Crystal record: La2Pd4P3 (I-4m2)

The starting structure is a guess, made by putting other elements into another crystal's structure, and relaxing or resizing it with learned potentials.

How was it computed?
Structure relaxed by r2SCAN in our DFT code. Relaxed separately: PBEsol (our DFT code) and the machine-learned potential MACE-MPA-0.

Computing times, on virtual CPUs of a shared AMD EPYC server
Method | k-points | One run
r2SCAN (our DFT code) | 7×7×7 | 79 s on 1 CPU
r2SCAN (VASP) | 7×7×7 | not given
PBEsol (our DFT code) | 7×7×7 | 55 s on 1 CPU
mBEEF (VASP) | 7×7×7 | not given
r2SCAN+SOC (our DFT code) | 7×7×7 | 3.2 min on 2 CPUs
HSE06 (our DFT code) | 7×7×7 | 1.9 min on 8 CPUs
MACE-MPA-0 | n/a | under 1 s on 1 CPU
One run is the wall time to compute the 9-atom cell from scratch, at fixed geometry with those k-points, plus any analysis of its bands, orbitals and charges, which differs between methods.

The formation energy's elemental references include orthorhombic P. The density of states is a broadened average over interpolated bands, and can be 20% or more from the value at the Fermi level itself.

Where are the atoms?
The crystal is tetragonal (I-4m2). Its primitive cell in POSCAR format:
La2Pd4P3
1.0
0 -4.1915 0
-4.1915 0 0
2.0958 -2.0958 -9.6866
P Pd La
3 4 2
Direct
0.25 0.25 0.5
0.4273 0.5727 0.1453
0.5727 0.4273 0.8547
0.3034 0.6966 0.3932
0.6966 0.3034 0.6068
0.4999 0.0001 0.0002
0.0001 0.4999 0.9998
0.1292 0.8708 0.7415
0.8708 0.1292 0.2585

What does the calculation predict?
Property | Method and value
Formation energy (eV/atom) | r2SCAN gives −1.193, PBEsol gives −1.150, MACE-MPA-0 gives −1.091
Volume per atom (Å³) | r2SCAN gives 18.91, PBEsol gives 18.31, MACE-MPA-0 gives 19.10
Bulk modulus (GPa) | PBEsol gives 138, MACE-MPA-0 gives 110
Density of states at E_F (states/eV per atom) | r2SCAN gives 0.22, PBEsol gives 0.21
Shear modulus (GPa) | PBEsol gives 53, MACE-MPA-0 gives 37
Debye temperature from elasticity (K) | PBEsol gives 325, MACE-MPA-0 gives 274

It has no band gap in r2SCAN. It has none in HSE06 either.

What is known of its stability?
At 0 K, PBEsol finds no imaginary vibration at the zone centre.